Relaxed structures from a DFT study of the fcc Ir(111) / about 10 Å of melt-quenched Ta2N / fcc Ir(111) junction

They can include metastable forms and reference structures, such as a clean host or a free molecule. Learned potentials proposed many of the starting structures, and made any amorphous part.

The stack (Ir120N19Ta38), relaxed in r2SCAN under constraints:
177
Lattice="9.4182 0 0 -4.7091 8.1564 0 0 0 44" pbc="T T F"
Ir 3.139 0 6.5
Ir 7.849 0 6.5
Ir 0.785 1.359 6.5
Ir 5.494 1.359 6.5
Ir -1.57 2.719 6.5
Ir 3.139 2.719 6.5
Ir 0.785 4.078 6.5
Ir 5.494 4.078 6.5
Ir -1.57 5.438 6.5
Ir 3.139 5.438 6.5
Ir -3.924 6.797 6.5
Ir 0.785 6.797 6.5
Ir 1.57 0 8.72
Ir 6.279 0 8.72
Ir -0.785 1.359 8.72
Ir 3.924 1.359 8.72
Ir 1.57 2.719 8.72
Ir 6.279 2.719 8.72
Ir -0.785 4.078 8.72
Ir 3.924 4.078 8.72
Ir -3.139 5.438 8.72
Ir 1.57 5.438 8.72
Ir -0.785 6.797 8.72
Ir 3.924 6.797 8.72
Ir -0.001 0.001 10.915
Ir 4.708 0.01 10.898
Ir 2.345 1.361 10.91
Ir 7.074 1.369 10.929
Ir 0.003 2.72 10.917
Ir 4.708 2.731 10.919
Ir 2.354 4.074 10.915
Ir 7.061 4.074 10.931
Ir -0.003 5.432 10.907
Ir 4.717 5.438 10.925
Ir -2.361 6.787 10.913
Ir 2.371 6.787 10.901
Ir 0.781 1.354 13.15
Ir 5.496 1.387 13.106
Ir 3.133 2.724 13.147
Ir 0.78 4.087 13.122
Ir -1.584 5.422 13.12
Ir 3.168 5.409 13.139
Ir -3.925 6.796 13.14
Ir 0.801 6.818 13.068
Ir 3.137 8.14 13.14
Ir -1.562 8.152 13.092
Ir -1.554 2.729 13.176
Ir 5.497 4.086 13.198
Ir -0.77 6.749 15.202
Ir 3.879 1.341 15.323
Ir 1.593 5.471 15.268
Ir 1.625 0.014 15.419
Ir 6.259 0.005 15.38
Ir -0.764 1.337 15.355
Ir 3.9 6.775 15.413
Ir 1.557 2.71 15.455
Ir 6.33 2.797 15.452
Ir 3.916 4.061 15.592
Ir -0.777 4.085 15.714
Ir -3.145 5.47 15.775
Ta 5.337 1.465 17.45
Ta 1.617 4.299 17.596
Ta -1.294 6.734 17.591
Ta 2.209 7.15 17.613
Ta 2.382 1.47 17.701
Ta -4.25 7.481 17.664
Ta -0.409 2.235 17.799
Ta 6.871 4.037 17.941
Ta 4.275 4.734 18.033
N 0.56 6.057 18.332
N 3.924 0.334 18.6
N 8.339 0.263 18.565
N 2.952 3.246 18.818
N 5.525 2.746 19.121
Ta -0.252 4.572 19.536
Ta 7.011 1.374 19.741
N -0.522 2.432 19.941
Ta -3.08 6.387 19.929
Ta 0.441 7.388 20.008
Ta 3.724 1.717 20.237
Ta 3.462 7.024 20.221
N -2.112 4.503 20.327
Ta 0.88 1.033 20.532
N 4.491 5.359 20.571
Ta 2.493 4.221 20.686
Ta 5.578 3.718 21.036
N -2.035 7.818 21.029
N 2.289 2.273 21.662
N 0.463 4.328 21.731
Ta -1.291 2.944 21.844
Ta -1.169 5.857 21.834
N 0.442 7.166 22.094
Ta 5.786 1.068 22.434
Ta 8.511 0.267 22.652
Ta 4.484 5.83 22.723
Ta 1.647 5.641 22.889
Ta -2.674 7.878 23.059
Ta 3.838 2.959 23.156
Ta 0.947 2.614 23.266
N 3.812 0.892 23.64
Ta 6.716 4.632 23.879
N 6.686 0.017 23.984
N -0.991 3.378 23.96
N 5.762 2.57 24.062
Ta -0.164 7.225 24.202
N 3.101 5.512 24.337
N -3.689 6.64 24.37
Ta 7.462 1.829 24.892
N 1.248 2.204 25.241
Ta 0.369 0.385 25.602
Ta 3.064 1.23 25.588
Ta 2.279 3.964 25.641
Ta -0.43 4.529 25.587
Ta 2.249 7.046 25.638
Ta 4.617 5.562 25.727
Ta -2.193 6.69 25.928
Ta 5.107 2.98 25.955
Ir 7.774 2.802 27.423
Ir 0.624 6.838 27.647
Ir 7.814 0.134 27.735
Ir 5.468 1.323 27.859
Ir 3.096 2.771 27.943
Ir 3.048 5.481 27.869
Ir 5.422 6.891 27.927
Ir 3.084 0.111 28.015
Ir 0.711 1.415 28.021
Ir 0.737 4.114 27.956
Ir -1.562 5.372 28.026
Ir 5.49 4.244 28.076
Ir 7.001 1.446 30.127
Ir 2.284 6.892 30.11
Ir 4.652 0.071 30.162
Ir 9.353 0.094 30.182
Ir 2.295 1.449 30.202
Ir -0.081 2.801 30.176
Ir 4.672 2.797 30.189
Ir 7.007 4.146 30.234
Ir 2.306 4.161 30.19
Ir -0.043 5.525 30.191
Ir 4.621 5.547 30.208
Ir -2.415 6.862 30.22
Ir 1.511 0.086 32.408
Ir 6.223 0.084 32.391
Ir 3.875 1.438 32.399
Ir 8.568 1.441 32.401
Ir 1.5 2.803 32.404
Ir 6.223 2.789 32.412
Ir -0.834 4.162 32.418
Ir 3.87 4.159 32.4
Ir 1.517 5.525 32.394
Ir 6.216 5.514 32.413
Ir -0.839 6.879 32.403
Ir 3.846 6.896 32.39
Ir 3.079 0.082 34.598
Ir 7.788 0.082 34.598
Ir 0.724 1.441 34.598
Ir 5.433 1.441 34.598
Ir 3.079 2.8 34.598
Ir 7.788 2.8 34.598
Ir 0.724 4.16 34.598
Ir 5.433 4.16 34.598
Ir -1.63 5.519 34.598
Ir 3.079 5.519 34.598
Ir 0.724 6.879 34.598
Ir 5.433 6.879 34.598
Ir 4.649 0.082 36.818
Ir 9.358 0.082 36.818
Ir 2.294 1.441 36.818
Ir 7.003 1.441 36.818
Ir -0.061 2.8 36.818
Ir 4.649 2.8 36.818
Ir 2.294 4.16 36.818
Ir 7.003 4.16 36.818
Ir -0.061 5.519 36.818
Ir 4.649 5.519 36.818
Ir -2.415 6.879 36.818
Ir 2.294 6.879 36.818

The stack (Ir120N19Ta38), relaxed in r2SCAN under constraints:
177
Lattice="9.4182 0 0 -4.7091 8.1564 0 0 0 44" pbc="T T F"
Ir 3.139 0 6.5
Ir 7.849 0 6.5
Ir 0.785 1.359 6.5
Ir 5.494 1.359 6.5
Ir -1.57 2.719 6.5
Ir 3.139 2.719 6.5
Ir 0.785 4.078 6.5
Ir 5.494 4.078 6.5
Ir -1.57 5.438 6.5
Ir 3.139 5.438 6.5
Ir -3.924 6.797 6.5
Ir 0.785 6.797 6.5
Ir 1.57 0 8.72
Ir 6.279 0 8.72
Ir -0.785 1.359 8.72
Ir 3.924 1.359 8.72
Ir 1.57 2.719 8.72
Ir 6.279 2.719 8.72
Ir -0.785 4.078 8.72
Ir 3.924 4.078 8.72
Ir -3.139 5.438 8.72
Ir 1.57 5.438 8.72
Ir -0.785 6.797 8.72
Ir 3.924 6.797 8.72
Ir 0.004 0.008 10.913
Ir 4.709 0.004 10.912
Ir 2.359 1.368 10.93
Ir 7.061 1.357 10.913
Ir 0.003 2.714 10.917
Ir 4.706 2.714 10.93
Ir 2.359 4.076 10.921
Ir 7.064 4.074 10.918
Ir -0.002 5.436 10.901
Ir 4.707 5.431 10.915
Ir -2.354 6.803 10.912
Ir 2.353 6.791 10.907
Ir 3.131 0.015 13.142
Ir 5.486 1.358 13.148
Ir 7.849 2.698 13.117
Ir 0.787 4.059 13.117
Ir 5.485 4.07 13.142
Ir 3.143 5.426 13.144
Ir -1.584 5.454 13.115
Ir 0.784 6.794 13.108
Ir 5.48 6.806 13.101
Ir 3.148 8.14 13.124
Ir 0.803 1.359 13.171
Ir 3.154 2.718 13.193
Ir -0.757 4.117 15.296
Ir 6.244 5.468 15.294
Ir 1.592 8.142 15.303
Ir 8.655 1.316 15.37
Ir 1.6 2.747 15.447
Ir 6.325 2.728 15.417
Ir 1.519 5.443 15.372
Ir -0.759 6.816 15.38
Ir 3.924 6.808 15.453
Ir -3.101 8.094 15.48
Ir 3.97 1.348 15.584
Ir 3.934 4.093 15.559
Ta -1.132 2.762 17.514
Ta 5.983 1.101 17.621
Ta 0.995 1.326 17.62
Ta 6.132 4.318 17.602
Ta -0.406 5.403 17.585
Ta 2.567 5.859 17.647
Ta 3.281 2.757 17.77
Ta 5.354 6.896 17.814
Ta -1.341 8.033 17.87
N -2.238 6.102 18.298
N 2.349 7.746 18.42
N 5.243 2.871 18.808
N -0.134 2.093 19.346
N 2.209 5.487 19.683
Ta 0.886 7.159 19.75
Ta 4.052 4.515 19.803
Ta 8.29 0.368 19.907
Ta 0.745 3.959 19.859
Ta 7.154 2.975 19.978
N 2.719 2.834 20.184
N -1.114 7.965 20.155
Ta 1.806 0.983 20.308
Ta 4.617 1.669 20.361
Ta -1.716 5.859 20.38
N 5.962 4.86 20.452
N 6.531 0.955 20.747
N -0.902 3.991 21.23
Ta 5.192 6.75 21.415
N 0.114 0.688 21.636
Ta 2.562 5.868 21.634
N 0.932 6.905 22.028
Ta 2.527 3.273 22.334
Ta -0.919 7.739 22.337
Ta 5.654 3.952 22.353
Ta -0.797 2.41 22.777
Ta 0.017 5.007 22.874
Ta 6.783 0.275 23.06
Ta 1.347 0.772 23.299
N 6.495 2.362 23.295
Ta -2.734 6.174 23.614
N 4.057 3.74 23.659
Ta 4.487 1.673 23.846
Ta 3.921 5.766 23.963
N -0.721 6.557 24.156
N -0.827 3.701 24.499
N 2.463 7.146 24.728
N 2.488 1.912 24.775
N -3.839 7.458 24.868
Ta 6.96 2.649 25.41
Ta 0.805 2.849 25.538
Ta 8.672 0.292 25.688
Ta 2.737 0.076 25.833
Ta -0.948 5.375 25.791
Ta 0.94 8.116 25.778
Ta 3.789 3.395 25.858
Ta 1.938 5.458 25.974
Ta 5.582 5.698 26.112
Ir -0.3 2.22 27.815
Ir 6.791 3.68 27.84
Ir 6.812 0.952 27.88
Ir 2.069 3.557 28.006
Ir -0.315 7.658 28.009
Ir 2.047 0.92 28.055
Ir 4.464 2.204 28.055
Ir -0.203 4.919 28.147
Ir -2.555 6.389 28.134
Ir 4.441 7.64 28.092
Ir 4.348 4.939 28.17
Ir 2.082 6.414 28.212
Ir 3.638 0.879 30.314
Ir 8.36 0.88 30.323
Ir 1.262 2.267 30.317
Ir 6.035 2.261 30.267
Ir -1.081 3.586 30.274
Ir 3.653 3.555 30.335
Ir 5.998 4.977 30.331
Ir -1.027 6.285 30.348
Ir -3.414 7.705 30.331
Ir 1.329 4.973 30.368
Ir 3.652 6.322 30.358
Ir 1.267 7.734 30.354
Ir 0.509 0.895 32.544
Ir 5.212 0.904 32.546
Ir 2.856 2.237 32.539
Ir 7.572 2.246 32.534
Ir 0.496 3.612 32.547
Ir 5.222 3.606 32.536
Ir -1.853 4.955 32.54
Ir -1.843 7.68 32.543
Ir 2.874 4.952 32.555
Ir 0.514 6.328 32.551
Ir 5.221 6.33 32.555
Ir 2.857 7.694 32.554
Ir 2.076 0.888 34.74
Ir 6.785 0.888 34.74
Ir -0.279 2.248 34.74
Ir 4.431 2.248 34.74
Ir 2.076 3.607 34.74
Ir 6.785 3.607 34.74
Ir -0.279 4.966 34.74
Ir 4.431 4.966 34.74
Ir -2.633 6.326 34.74
Ir 2.076 6.326 34.74
Ir -0.279 7.685 34.74
Ir 4.431 7.685 34.74
Ir 3.646 0.888 36.96
Ir 8.355 0.888 36.96
Ir 1.291 2.248 36.96
Ir 6 2.248 36.96
Ir -1.063 3.607 36.96
Ir 3.646 3.607 36.96
Ir 1.291 4.966 36.96
Ir 6 4.966 36.96
Ir -1.063 6.326 36.96
Ir 3.646 6.326 36.96
Ir -3.418 7.685 36.96
Ir 1.291 7.685 36.96

The stack (Ir120N19Ta38), relaxed in r2SCAN under constraints:
177
Lattice="9.4182 0 0 -4.7091 8.1564 0 0 0 44" pbc="T T F"
Ir 3.139 0 6.5
Ir 7.849 0 6.5
Ir 0.785 1.359 6.5
Ir 5.494 1.359 6.5
Ir -1.57 2.719 6.5
Ir 3.139 2.719 6.5
Ir 0.785 4.078 6.5
Ir 5.494 4.078 6.5
Ir -1.57 5.438 6.5
Ir 3.139 5.438 6.5
Ir -3.924 6.797 6.5
Ir 0.785 6.797 6.5
Ir 1.57 0 8.72
Ir 6.279 0 8.72
Ir -0.785 1.359 8.72
Ir 3.924 1.359 8.72
Ir 1.57 2.719 8.72
Ir 6.279 2.719 8.72
Ir -0.785 4.078 8.72
Ir 3.924 4.078 8.72
Ir -3.139 5.438 8.72
Ir 1.57 5.438 8.72
Ir -0.785 6.797 8.72
Ir 3.924 6.797 8.72
Ir 0.012 0.005 10.914
Ir 4.704 0.007 10.922
Ir 2.358 1.35 10.928
Ir 7.057 1.365 10.913
Ir 0.001 2.722 10.921
Ir 4.719 2.721 10.914
Ir 2.359 4.059 10.893
Ir 7.059 4.067 10.927
Ir -0.015 5.443 10.915
Ir 4.713 5.44 10.908
Ir -2.35 6.798 10.926
Ir 2.355 6.817 10.906
Ir 7.859 0.016 13.123
Ir 0.792 1.375 13.144
Ir 5.481 1.371 13.15
Ir 3.15 2.695 13.142
Ir 0.816 4.095 13.085
Ir 3.12 5.418 13.068
Ir -3.916 6.812 13.122
Ir 0.781 6.814 13.116
Ir 3.155 0.01 13.197
Ir 7.848 2.701 13.16
Ir 5.491 4.089 13.153
Ir -1.569 5.428 13.155
Ir 3.898 6.757 15.242
Ir 6.303 0.059 15.327
Ir -0.686 4 15.294
Ir 3.892 4.041 15.312
Ir 1.562 0.017 15.45
Ir 1.597 2.695 15.399
Ir 6.224 5.435 15.443
Ir 1.598 5.454 15.37
Ir -0.809 6.748 15.415
Ir 6.278 2.729 15.511
Ir 8.635 1.308 15.61
Ir 3.944 1.227 16.083
Ta -1.806 4.471 17.43
Ta 1.006 4.265 17.625
Ta 0.86 7.137 17.561
Ta 4.357 7.241 17.571
Ta 6.855 1.553 17.745
Ta 4.471 3.518 17.696
Ta -2.139 7.245 17.711
Ta 1.224 1.543 17.819
N 4.183 5.425 18.415
N 2.734 2.839 18.583
N 2.688 7.725 18.617
N 6.42 3.433 18.851
Ta 4.036 0.989 19.011
Ta 5.937 5.395 19.483
Ta 2.504 5.678 19.488
N 0.865 4.42 19.845
N 0.591 1.646 19.89
Ta -0.846 3.097 19.85
Ta -0.449 6.156 19.879
Ta 6.696 0.249 20.432
Ta 1.568 0.002 20.56
Ta 2.216 2.894 20.598
Ta 5.543 2.732 20.672
N 7.454 2.035 21.184
N 5.366 6.433 21.241
Ta 4.103 4.845 21.749
Ta 4.064 0.152 21.833
Ta -2.218 5.444 21.947
N 2.301 1.414 22.032
Ta 1.805 6.538 22.344
N -0.252 6.154 22.43
N 3.092 7.987 22.451
N 2.157 4.291 22.596
N -1.651 3.791 23.014
Ta 7.968 1.691 23.231
Ta 4.789 7.038 23.248
Ta 3.494 2.592 23.359
Ta 0.209 4.316 23.516
Ta 1.282 1.185 23.767
Ta 5.902 3.893 23.879
Ta -1.772 7.007 24.143
Ta 5.44 0.972 24.465
Ta 3.069 5.034 24.556
N -0.161 2.411 24.98
N 1.062 5.042 25.25
N 7.294 0.788 25.297
N 4.079 6.684 25.284
N -0.08 7.505 25.426
Ta 9.167 0.365 26.058
Ta 7.451 2.843 26.13
Ta 5.855 5.686 26.099
Ta 4.447 3.015 26.216
Ta 1.445 3.092 26.23
Ta 1.951 7.076 26.157
Ta 3.054 0.563 26.301
Ta -0.539 5.675 26.33
N 3.083 4.468 26.509
Ir 5.441 0.923 28.264
Ir 0.808 0.934 28.354
Ir 5.536 3.64 28.436
Ir 3.115 7.707 28.418
Ir 3.102 2.222 28.479
Ir 7.843 2.192 28.507
Ir 0.669 3.636 28.531
Ir 3.095 4.935 28.481
Ir -1.68 4.952 28.463
Ir 0.787 6.378 28.483
Ir 5.436 6.385 28.483
Ir -1.563 7.601 28.545
Ir 7.025 0.864 30.701
Ir -0.008 2.233 30.733
Ir 4.689 2.251 30.677
Ir 2.312 3.598 30.711
Ir 4.679 4.968 30.686
Ir -2.405 6.292 30.75
Ir 2.351 6.31 30.709
Ir -0.01 7.695 30.707
Ir 4.688 7.709 30.729
Ir 2.344 0.861 30.75
Ir 7.058 3.562 30.759
Ir -0.04 4.981 30.753
Ir 3.907 0.888 32.942
Ir 8.597 0.887 32.94
Ir 1.554 2.242 32.945
Ir 6.248 2.235 32.944
Ir 3.901 3.598 32.923
Ir 6.241 4.95 32.945
Ir 1.541 4.963 32.937
Ir -0.815 6.335 32.942
Ir 3.902 6.326 32.935
Ir -3.161 7.68 32.947
Ir 1.545 7.678 32.945
Ir -0.808 3.598 32.95
Ir 0.757 0.882 35.137
Ir 5.467 0.882 35.137
Ir 3.112 2.242 35.137
Ir 7.821 2.242 35.137
Ir 0.757 3.601 35.137
Ir 5.467 3.601 35.137
Ir -1.597 4.961 35.137
Ir 3.112 4.961 35.137
Ir 0.757 6.32 35.137
Ir 5.467 6.32 35.137
Ir -1.597 7.679 35.137
Ir 3.112 7.679 35.137
Ir 2.327 0.882 37.357
Ir 7.036 0.882 37.357
Ir -0.027 2.242 37.357
Ir 4.682 2.242 37.357
Ir 2.327 3.601 37.357
Ir 7.036 3.601 37.357
Ir -0.027 4.961 37.357
Ir 4.682 4.961 37.357
Ir -2.382 6.32 37.357
Ir 2.327 6.32 37.357
Ir -0.027 7.679 37.357
Ir 4.682 7.679 37.357

One of the parted halves (Ir72N19Ta38), relaxed in r2SCAN with the first 24 atoms held:
129
Lattice="9.4182 0 0 -4.7091 8.1564 0 0 0 44" pbc="T T F"
Ir 3.079 0.082 34.598
Ir 7.788 0.082 34.598
Ir 0.724 1.441 34.598
Ir 5.433 1.441 34.598
Ir 3.079 2.8 34.598
Ir 7.788 2.8 34.598
Ir 0.724 4.16 34.598
Ir 5.433 4.16 34.598
Ir -1.63 5.519 34.598
Ir 3.079 5.519 34.598
Ir 0.724 6.879 34.598
Ir 5.433 6.879 34.598
Ir 4.649 0.082 36.818
Ir 9.358 0.082 36.818
Ir 2.294 1.441 36.818
Ir 7.003 1.441 36.818
Ir -0.061 2.8 36.818
Ir 4.649 2.8 36.818
Ir 2.294 4.16 36.818
Ir 7.003 4.16 36.818
Ir -0.061 5.519 36.818
Ir 4.649 5.519 36.818
Ir -2.415 6.879 36.818
Ir 2.294 6.879 36.818
Ir -0.765 6.84 15.188
Ir 1.59 5.545 15.346
Ir 6.235 0.094 15.402
Ir -0.818 1.431 15.393
Ir 3.844 1.422 15.394
Ir 1.582 0.062 15.521
Ir 1.508 2.743 15.535
Ir 3.9 6.872 15.517
Ir 6.33 2.872 15.591
Ir 3.887 4.142 15.803
Ir -0.803 4.177 15.805
Ir 6.23 5.519 15.848
Ta 5.314 1.47 17.413
Ta -1.265 6.692 17.5
Ta 1.56 4.268 17.557
Ta 2.175 7.119 17.557
Ta 2.353 1.417 17.668
Ta -0.473 2.117 17.742
Ta 5.15 7.355 17.695
Ta 6.867 4.036 17.945
Ta 4.228 4.605 18.196
N 0.55 6.026 18.33
N 8.315 0.195 18.572
N 3.897 0.296 18.553
N 2.807 3.136 18.891
N 5.473 2.73 19.106
Ta -0.273 4.515 19.532
Ta 6.976 1.341 19.729
N -0.536 2.383 19.943
Ta -3.11 6.331 19.944
Ta 0.392 7.34 19.996
Ta 3.677 1.647 20.232
Ta 3.409 6.969 20.233
N -2.136 4.45 20.321
Ta 0.821 0.964 20.528
N 4.438 5.284 20.543
Ta 2.445 4.15 20.741
N -2.003 7.761 20.995
Ta 5.555 3.654 21.064
N 2.235 2.149 21.681
N 0.44 4.273 21.735
Ta -1.19 5.806 21.826
Ta -1.317 2.888 21.855
N 0.438 7.113 22.089
Ta 5.795 1.008 22.433
Ta 8.514 0.217 22.69
Ta 4.459 5.763 22.694
Ta 1.628 5.591 22.908
Ta -2.654 7.908 23.024
Ta 3.822 2.883 23.133
Ta 0.927 2.594 23.276
N 3.84 0.854 23.648
Ta 6.704 4.634 23.88
N 5.751 2.551 24.05
N -1.021 3.34 23.967
N 1.953 8.151 24.021
Ta -0.192 7.174 24.184
N 3.076 5.536 24.347
N -3.741 6.699 24.314
Ta 7.42 1.808 24.923
N 1.265 2.198 25.246
Ta 0.36 0.41 25.611
Ta 3.08 1.215 25.595
Ta 2.277 3.962 25.638
Ta -0.446 4.512 25.578
Ta 4.601 5.596 25.706
Ta 2.183 7.027 25.68
Ta 5.086 3.01 25.935
Ta -2.223 6.687 25.898
Ir 7.774 2.811 27.432
Ir 7.817 0.146 27.731
Ir 5.464 1.339 27.84
Ir 0.645 6.849 27.774
Ir 3.095 2.774 27.943
Ir 0.734 4.119 27.948
Ir 3.055 5.477 27.867
Ir 5.42 6.896 27.922
Ir 3.082 0.103 28.01
Ir 0.718 1.419 28.025
Ir -1.564 5.39 28.015
Ir 5.491 4.25 28.067
Ir 7.003 1.448 30.12
Ir 2.285 6.892 30.109
Ir 4.654 0.077 30.159
Ir 9.352 0.095 30.181
Ir 2.299 1.448 30.203
Ir -0.079 2.804 30.175
Ir 4.673 2.8 30.187
Ir 7.008 4.146 30.227
Ir 2.306 4.157 30.189
Ir -0.045 5.521 30.197
Ir 4.623 5.548 30.207
Ir -2.417 6.862 30.22
Ir 1.51 0.086 32.408
Ir 6.222 0.085 32.39
Ir 3.876 1.439 32.399
Ir 8.568 1.443 32.399
Ir 1.501 2.802 32.403
Ir 6.224 2.79 32.409
Ir -0.835 4.162 32.419
Ir 3.869 4.159 32.399
Ir 1.517 5.524 32.394
Ir 6.215 5.514 32.412
Ir -0.84 6.88 32.403
Ir 3.846 6.897 32.39

One of the parted halves (Ir72N19Ta38), relaxed in r2SCAN with the first 24 atoms held:
129
Lattice="9.4182 0 0 -4.7091 8.1564 0 0 0 44" pbc="T T F"
Ir 3.139 0 6.5
Ir 7.849 0 6.5
Ir 0.785 1.359 6.5
Ir 5.494 1.359 6.5
Ir -1.57 2.719 6.5
Ir 3.139 2.719 6.5
Ir 0.785 4.078 6.5
Ir 5.494 4.078 6.5
Ir -1.57 5.438 6.5
Ir 3.139 5.438 6.5
Ir -3.924 6.797 6.5
Ir 0.785 6.797 6.5
Ir 1.57 0 8.72
Ir 6.279 0 8.72
Ir -0.785 1.359 8.72
Ir 3.924 1.359 8.72
Ir 1.57 2.719 8.72
Ir 6.279 2.719 8.72
Ir -0.785 4.078 8.72
Ir 3.924 4.078 8.72
Ir -3.139 5.438 8.72
Ir 1.57 5.438 8.72
Ir -0.785 6.797 8.72
Ir 3.924 6.797 8.72
Ir 0.005 0.008 10.912
Ir 4.709 0.004 10.912
Ir 2.359 1.368 10.93
Ir 7.061 1.357 10.912
Ir 0.003 2.714 10.916
Ir 4.706 2.714 10.93
Ir 2.359 4.076 10.921
Ir 7.064 4.074 10.919
Ir -0.002 5.436 10.901
Ir 4.708 5.431 10.915
Ir -2.353 6.803 10.912
Ir 2.353 6.791 10.906
Ir 3.132 0.015 13.142
Ir 5.487 1.358 13.146
Ir 7.85 2.699 13.116
Ir 0.787 4.058 13.115
Ir 5.485 4.069 13.142
Ir 3.143 5.426 13.143
Ir -1.583 5.454 13.116
Ir 0.784 6.795 13.107
Ir 5.481 6.805 13.101
Ir 3.149 8.142 13.123
Ir 0.803 1.358 13.171
Ir 3.154 2.718 13.194
Ir -0.754 4.113 15.294
Ir 6.246 5.466 15.296
Ir 1.593 8.142 15.301
Ir 8.654 1.317 15.369
Ir 6.326 2.729 15.416
Ir 1.519 5.441 15.363
Ir -0.758 6.819 15.385
Ir 3.924 6.808 15.446
Ir 1.6 2.744 15.452
Ir -3.1 8.094 15.479
Ir 3.967 1.347 15.587
Ir 3.936 4.091 15.554
Ta -1.13 2.766 17.521
Ta 5.965 1.111 17.613
Ta 0.977 1.31 17.625
Ta 6.145 4.314 17.611
Ta -0.409 5.405 17.579
Ta 2.549 5.882 17.638
Ta 3.256 2.757 17.768
Ta 5.344 6.878 17.8
Ta -1.356 8.037 17.883
N -2.24 6.103 18.302
N 2.317 7.755 18.411
N 5.235 2.87 18.802
N -0.148 2.08 19.363
N 2.191 5.484 19.665
Ta 4.058 4.54 19.765
Ta 0.877 7.162 19.756
Ta 8.286 0.335 19.886
Ta 0.736 3.948 19.877
Ta 7.14 2.965 19.982
N 2.709 2.849 20.163
N -1.131 7.972 20.174
Ta 1.767 1.002 20.324
Ta 4.581 1.678 20.351
N 5.965 4.87 20.437
Ta -1.713 5.868 20.371
N 6.511 0.947 20.716
N -0.932 4.019 21.245
Ta 5.2 6.738 21.451
Ta 2.575 5.861 21.609
N 0.077 0.652 21.67
N 0.945 6.903 22.02
Ta 2.486 3.288 22.314
Ta 5.63 3.974 22.319
Ta -0.911 7.722 22.345
Ta -0.729 2.436 22.74
Ta 6.848 0.286 22.949
Ta 0.056 5.033 22.862
N 6.514 2.353 23.153
Ta 1.353 0.751 23.319
N 4.029 3.759 23.635
Ta 4.483 1.707 23.729
Ta -2.679 6.124 23.701
Ta 3.937 5.765 23.986
N -0.646 6.645 24.267
N -0.845 3.776 24.433
N 2.454 7.103 24.68
N 2.485 1.89 24.786
N -3.822 7.441 24.881
Ta 6.953 2.683 25.274
Ta 0.792 2.888 25.532
Ta 0.888 8.102 25.568
Ta 8.644 0.28 25.651
Ta 2.794 0.074 25.827
Ta 3.806 3.378 25.79
Ta -0.903 5.38 25.875
Ta 2.027 5.539 26.155
Ta 5.539 5.758 26.269
Ir 4.727 1.794 27.624
Ir 7.03 0.48 27.715
Ir 0.026 1.807 27.703
Ir 7.05 3.293 27.676
Ir -0.019 7.278 27.81
Ir 2.315 3.229 27.896
Ir 0.038 4.473 27.967
Ir 4.658 7.347 28.041
Ir 2.309 0.527 28.101
Ir -2.241 5.947 28.116
Ir 4.651 4.409 28.153
Ir 2.423 5.969 28.423

One of the parted halves (Ir48), relaxed in r2SCAN with the first 24 atoms held:
48
Lattice="9.4182 0 0 -4.7091 8.1564 0 0 0 44" pbc="T T F"
Ir 2.076 0.888 34.74
Ir 6.785 0.888 34.74
Ir -0.279 2.248 34.74
Ir 4.431 2.248 34.74
Ir 2.076 3.607 34.74
Ir 6.785 3.607 34.74
Ir -0.279 4.966 34.74
Ir 4.431 4.966 34.74
Ir -2.633 6.326 34.74
Ir 2.076 6.326 34.74
Ir -0.279 7.685 34.74
Ir 4.431 7.685 34.74
Ir 3.646 0.888 36.96
Ir 8.355 0.888 36.96
Ir 1.291 2.248 36.96
Ir 6 2.248 36.96
Ir -1.063 3.607 36.96
Ir 3.646 3.607 36.96
Ir 1.291 4.966 36.96
Ir 6 4.966 36.96
Ir -1.063 6.326 36.96
Ir 3.646 6.326 36.96
Ir -3.418 7.685 36.96
Ir 1.291 7.685 36.96
Ir 3.646 0.888 30.377
Ir 8.355 0.888 30.378
Ir 1.289 2.247 30.377
Ir 5.999 2.247 30.377
Ir -1.064 3.607 30.377
Ir 3.645 3.607 30.377
Ir 1.291 4.966 30.377
Ir 6 4.966 30.377
Ir -1.065 6.326 30.377
Ir 3.644 6.325 30.377
Ir -3.418 7.686 30.378
Ir 1.29 7.685 30.377
Ir 0.509 0.888 32.557
Ir 5.218 0.888 32.557
Ir 2.863 2.248 32.557
Ir 7.573 2.248 32.557
Ir 0.509 3.607 32.557
Ir 5.218 3.607 32.557
Ir -1.845 4.966 32.557
Ir 2.864 4.966 32.557
Ir 0.509 6.326 32.557
Ir 5.218 6.326 32.557
Ir -1.846 7.685 32.557
Ir 2.864 7.685 32.557

One of the parted halves (Ir48), relaxed in r2SCAN with the first 24 atoms held:
48
Lattice="9.4182 0 0 -4.7091 8.1564 0 0 0 44" pbc="T T F"
Ir 3.139 0 6.5
Ir 7.849 0 6.5
Ir 0.785 1.359 6.5
Ir 5.494 1.359 6.5
Ir -1.57 2.719 6.5
Ir 3.139 2.719 6.5
Ir 0.785 4.078 6.5
Ir 5.494 4.078 6.5
Ir -1.57 5.438 6.5
Ir 3.139 5.438 6.5
Ir -3.924 6.797 6.5
Ir 0.785 6.797 6.5
Ir 1.57 0 8.72
Ir 6.279 0 8.72
Ir -0.785 1.359 8.72
Ir 3.924 1.359 8.72
Ir 1.57 2.719 8.72
Ir 6.279 2.719 8.72
Ir -0.785 4.078 8.72
Ir 3.924 4.078 8.72
Ir -3.139 5.438 8.72
Ir 1.57 5.438 8.72
Ir -0.785 6.797 8.72
Ir 3.924 6.797 8.72
Ir 0.002 -0.001 10.903
Ir 4.712 0 10.904
Ir 2.357 1.359 10.903
Ir 7.067 1.359 10.903
Ir 0.003 2.719 10.903
Ir 4.712 2.718 10.903
Ir -2.352 4.078 10.903
Ir 2.357 4.078 10.904
Ir 0.003 5.438 10.903
Ir 4.712 5.437 10.904
Ir -2.352 6.797 10.903
Ir 2.358 6.797 10.904
Ir 3.139 0 13.083
Ir 0.783 1.359 13.083
Ir 5.494 1.359 13.083
Ir -1.57 2.719 13.083
Ir 3.139 2.718 13.083
Ir 0.785 4.078 13.084
Ir 5.494 4.078 13.083
Ir -1.571 5.437 13.083
Ir 3.138 5.436 13.084
Ir -3.925 6.797 13.083
Ir 0.784 6.798 13.084
Ir 3.139 8.155 13.083
